Relaxed surfaces of Sn2GeO6 (P21/c)

Miller indices refer to the conventional cell with roughly a = 12.9 Å, b = 4.6 Å, c = 16.8 Å, beta = 127.3°. A slab's termination, or an adsorbate's site, needn't be the most stable one. Unless it was free, the lattice is the bulk crystal's, which may come from another functional.

A (10-1) slab (8 Ge, 48 O and 16 Sn atoms), relaxed in r2SCAN+rVV10 with the first 28 atoms held:
72
Lattice="4.5793 0 0 0 13.6038 0 0 0 27.2229" pbc="T T F"
O 3.654 7.406 11.213
O 1.291 12.085 11.369
O 3.58 4.519 11.527
O 1.364 9.198 11.683
Sn 2.286 0.224 11.925
O 1.253 6.043 12.056
Ge 2.283 10.745 12.283
O 3.538 1.735 12.397
Sn 2.301 7.685 12.726
O 1.037 3.057 12.759
O 3.243 12.285 12.869
Sn 2.303 4.602 13.089
O 3.225 9.433 13.278
O 1.008 0.488 13.455
O 1.035 10.935 13.723
O 3.393 6.262 13.768
Ge 0.01 2.061 14.012
O 0.959 7.82 14.274
O 3.421 3.472 14.413
Sn 0.006 12.585 14.393
O 1.159 5.063 14.798
Sn 4.573 9.554 14.818
O 3.62 0.715 14.937
Ge 4.57 6.474 15.199
O 1.186 2.273 15.443
O 3.544 11.204 15.489
O 3.571 8.047 15.756
O 1.354 12.706 15.933
O 1.706 8.679 6.951
O 1.696 5.351 7.174
O 1.541 2.227 7.816
O 3.396 11.337 7.941
Ge 2.396 9.95 7.998
Sn 2.232 7.028 8.059
O 1.087 13.201 8.433
Sn 2.284 3.972 8.493
O 3.372 8.599 8.731
Ge 2.045 0.97 8.972
O 3.45 5.646 9.085
O 1.064 10.282 9.142
O 3.407 2.535 9.381
O 0.984 7.177 9.634
Sn 4.543 12.03 9.572
O 0.999 4.33 10.033
O 3.287 13.595 10.039
Sn 0.013 8.928 10.27
O 1.245 1.345 10.575
Ge 0.01 5.861 10.592
O 3.528 10.592 10.793
Sn 4.541 2.814 10.987
Sn 2.238 3.935 16.111
O 3.565 5.409 16.399
O 1.338 9.851 16.397
Sn 2.272 0.846 16.464
O 1.045 6.75 16.873
Ge 2.333 11.401 16.883
O 3.354 2.488 17.093
Sn 2.309 8.263 17.447
O 3.321 12.977 17.455
O 1.098 3.997 17.768
O 3.291 10.101 17.871
O 1.049 1.197 18.054
Sn 4.462 5.666 18.218
O 1.249 11.783 18.362
Ge 4.446 2.68 18.548
O 3.309 7.137 18.751
Sn 4.539 13.334 19.019
O 1.196 8.698 19.156
Sn 0.181 10.302 19.192
O 3.808 4.157 19.344
O 3.839 1.446 19.728
O 4.063 11.814 20.254

A (20-3) slab (16 Ge, 96 O and 32 Sn atoms), relaxed in r2SCAN+rVV10:
144
Lattice="4.5793 0 0 0 32.3125 0 0 0 24.9314" pbc="T T F"
O 1.796 4.114 6.969
O 1.649 14.681 7.014
O 1.725 25.631 7.141
O 1.229 17.701 7.425
O 1.072 6.962 7.613
O 3.217 11.871 7.646
O 1.436 28.231 7.625
O 3.368 0.843 7.659
O 3.572 22.381 7.749
Sn 2.489 23.954 7.843
Sn 2.48 2.51 7.862
Ge 2.313 13.307 7.907
O 0.739 9.63 8.03
O 0.781 31.24 7.951
O 0.928 20.673 8.169
Sn 2.115 16.196 8.336
Sn 2.16 5.498 8.378
Ge 2.209 26.859 8.457
Sn 0.152 18.906 8.568
Sn 0.217 29.492 8.56
Ge 0.18 8.08 8.682
O 3.273 14.52 8.839
O 3.525 3.84 8.905
O 3.432 25.372 8.879
O 0.945 12.798 8.954
O 0.972 2.066 9.088
Sn 4.406 11.034 9.129
O 1.036 23.428 9.095
Sn 4.499 0.199 9.24
O 3.55 6.687 9.247
O 3.52 17.373 9.249
Ge 4.578 21.802 9.245
O 3.561 27.976 9.211
O 3.465 9.269 9.618
O 3.515 20.224 9.631
O 3.432 30.768 9.735
O 0.973 15.772 9.943
O 1.176 26.466 9.903
O 1.08 4.869 9.964
Ge 0.061 3.259 10.277
O 1.034 7.726 10.266
Sn 4.531 14.012 10.31
O 1.019 18.392 10.343
Sn 0.072 24.764 10.346
O 1.175 29.275 10.352
O 3.634 1.643 10.521
O 3.452 12.291 10.541
O 3.639 22.981 10.49
O 1.26 10.739 10.812
O 1.24 21.392 10.794
O 1.318 32.059 10.789
Sn 4.546 6.2 11.115
Ge 4.57 16.988 11.058
Sn 0.019 27.749 11.1
Sn 2.282 8.99 11.207
Sn 2.326 19.697 11.182
Ge 2.33 30.482 11.19
O 3.662 4.417 11.448
O 3.583 15.433 11.424
O 3.568 26.038 11.549
O 1.27 2.871 11.642
O 1.312 13.544 11.694
O 1.372 24.436 11.836
O 3.396 18.118 11.943
Sn 2.284 1.132 11.976
Ge 2.227 11.902 11.952
Sn 2.322 22.624 12.022
O 3.342 29.045 11.971
O 3.3 7.427 12.097
O 3.308 31.702 12.292
O 3.263 10.365 12.357
O 1.152 16.63 12.478
O 3.427 20.935 12.453
O 1.271 5.862 12.639
O 1.316 27.2 12.574
O 1.279 30.137 12.834
Sn 2.257 14.941 12.91
Sn 2.295 4.12 12.955
O 1.237 8.52 12.96
O 1.184 19.447 12.989
Ge 2.352 25.663 12.979
O 3.207 13.129 13.095
O 3.268 24.021 13.237
O 3.309 2.381 13.289
O 1.011 11.526 13.382
O 0.917 0.835 13.483
O 0.996 22.131 13.507
Ge 2.249 7.083 13.741
Sn 2.253 17.867 13.75
Sn 2.297 28.575 13.724
Sn 4.56 9.816 13.832
Sn 0.033 31.364 13.816
Ge 0.009 20.577 13.874
O 3.261 5.505 14.143
O 3.339 16.173 14.138
O 3.32 26.825 14.119
O 0.946 3.609 14.411
O 0.94 14.583 14.441
O 1.127 25.274 14.391
O 3.404 8.29 14.579
Sn 4.507 12.8 14.586
O 3.561 19.173 14.588
Sn 0.048 23.553 14.621
Ge 4.518 1.993 14.655
O 3.545 29.839 14.666
O 3.499 0.383 14.967
O 3.403 11.099 15.029
O 3.606 21.793 14.988
O 1.147 6.796 15.197
O 1.065 17.341 15.301
O 1.114 28.295 15.314
Sn 0.08 5.053 15.691
O 1.018 9.589 15.721
Ge 0.001 15.763 15.687
O 1.059 20.192 15.682
O 1.029 30.877 15.684
O 3.607 3.187 15.844
O 3.544 14.137 15.836
Sn 0.173 26.53 15.802
O 1.055 1.412 16.027
O 3.634 24.767 15.977
O 1.147 12.193 16.053
O 1.306 23.045 16.092
Ge 4.399 29.485 16.249
Sn 4.362 8.072 16.371
Sn 4.427 18.659 16.363
Ge 2.37 10.705 16.475
Sn 2.465 21.368 16.596
Sn 2.42 32.067 16.553
O 3.651 16.892 16.762
O 3.84 27.935 16.901
O 3.798 6.324 16.981
Ge 2.267 24.258 17.025
Sn 2.099 2.743 17.07
Sn 2.09 13.61 17.089
O 1.007 15.184 17.183
O 1.211 4.409 17.272
O 3.143 9.334 17.306
O 1.362 25.694 17.286
O 3.507 30.602 17.318
O 3.351 19.864 17.506
O 2.854 11.934 17.791
O 2.93 22.884 17.918
O 2.783 1.138 17.963

A (10-2) slab (16 Ge, 96 O and 32 Sn atoms), relaxed in r2SCAN+rVV10 with the first 66 atoms held:
144
Lattice="4.5793 0 0 0 20.4928 0 0 0 30.082" pbc="T T F"
O 1.037 8.792 11.375
O 1.253 19.039 11.375
O 3.654 0.139 11.551
O 3.448 5.315 11.646
O 3.215 10.386 11.551
O 3.421 15.562 11.646
Sn 0.012 1.974 11.662
O 1.104 3.737 11.719
Sn 2.278 12.22 11.662
O 1.186 13.983 11.719
O 1.131 6.331 12.931
O 3.476 7.91 12.858
Sn 4.568 9.673 12.915
O 1.159 16.578 12.931
O 3.393 18.156 12.858
Sn 2.301 19.919 12.915
O 1.364 1.26 13.026
O 0.925 11.507 13.026
O 3.543 2.854 13.202
O 3.326 13.1 13.202
Sn 0.013 4.625 13.277
Sn 2.276 14.871 13.277
Ge 2.299 7.196 14.116
Ge 4.57 17.442 14.116
O 1.331 8.825 14.217
O 0.959 19.071 14.217
O 3.225 0.463 14.426
O 3.644 10.709 14.426
Ge 2.283 2.11 14.451
O 3.326 5.639 14.488
Ge 0.007 12.356 14.451
O 3.543 15.885 14.488
O 1.291 3.728 14.558
O 0.999 13.974 14.558
O 3.298 8.091 15.524
O 3.571 18.337 15.524
O 1.248 6.456 15.589
O 1.041 16.703 15.589
O 1.035 1.372 15.702
Sn 2.296 9.856 15.714
O 1.255 11.618 15.702
Sn 4.573 20.102 15.714
O 3.243 2.961 15.862
O 3.626 13.207 15.862
Sn 2.286 4.758 16.07
Sn 0.004 15.004 16.07
Sn 4.575 7.355 16.891
Sn 2.294 17.602 16.891
O 0.953 9.152 17.099
O 1.337 19.398 17.099
Sn 0.006 2.257 17.247
Sn 2.284 12.504 17.247
O 3.544 0.495 17.259
O 3.324 10.742 17.259
O 1.008 4.022 17.437
O 3.538 5.657 17.373
O 1.282 14.269 17.437
O 3.331 15.903 17.373
O 3.58 8.385 18.403
O 3.289 18.632 18.403
O 1.354 1.404 18.535
O 1.037 6.474 18.473
Ge 4.572 10.003 18.51
O 0.936 11.65 18.535
O 1.253 16.721 18.473
Ge 2.297 20.25 18.51
O 3.313 7.765 6.995
O 3.556 18.012 6.995
O 1.078 5.834 7.147
O 1.212 16.081 7.147
O 1.7 0.732 7.159
O 0.59 10.979 7.159
O 3.582 2.832 7.338
O 3.286 13.078 7.338
Sn 4.318 9.289 7.585
Sn 2.551 19.535 7.585
Sn 0.033 4.364 7.862
Sn 2.257 14.61 7.862
Sn 2.207 6.879 8.449
Sn 0.082 17.125 8.449
Sn 2.429 1.838 8.717
Sn 4.44 12.084 8.717
O 1.196 8.621 8.766
O 1.094 18.867 8.766
O 3.609 0.127 8.881
O 3.26 10.373 8.881
O 3.33 5.297 9.049
O 3.539 15.544 9.049
O 1.325 3.518 9.087
O 0.964 13.765 9.087
O 3.254 7.968 9.966
O 3.615 18.215 9.966
O 1.226 5.998 10.094
O 1.064 16.244 10.094
O 1.08 0.954 10.168
Ge 2.19 9.575 10.163
O 1.21 11.201 10.168
Ge 0.1 19.822 10.163
O 3.312 2.85 10.325
O 3.557 13.096 10.325
Ge 2.284 4.443 10.483
Ge 0.005 14.689 10.483
Sn 4.523 7.028 11.271
Sn 2.346 17.275 11.271
O 3.655 3.324 18.717
O 3.214 13.571 18.717
Ge 0.054 4.928 18.879
Ge 2.236 15.175 18.879
Sn 2.3 7.493 19.652
Sn 4.569 17.74 19.652
O 1.185 9.231 19.817
O 1.104 19.477 19.817
O 3.325 0.602 19.956
Sn 2.386 2.433 19.961
O 3.544 10.849 19.956
Sn 4.483 12.68 19.961
O 1.242 4.182 20.137
O 3.45 5.797 20.054
O 1.048 14.428 20.137
O 3.419 16.043 20.054
O 3.309 8.433 21.201
O 3.56 18.679 21.201
O 1.154 1.653 21.304
O 1.193 6.685 21.258
O 1.136 11.9 21.304
O 1.097 16.932 21.258
O 3.426 3.369 21.535
Sn 2.12 10.09 21.514
O 3.443 13.616 21.535
Sn 0.169 20.336 21.514
Sn 2.353 5.094 21.794
Sn 4.516 15.34 21.794
Ge 4.536 7.597 22.2
Ge 2.333 17.844 22.2
Ge 0.198 2.631 22.465
Ge 2.092 12.877 22.465
O 0.874 8.973 22.755
O 1.416 19.22 22.755
O 3.594 6.287 22.915
O 3.275 16.534 22.915
O 4.071 1.11 23.016
O 1.146 3.97 23.043
O 2.798 11.357 23.016
O 1.144 14.216 23.043
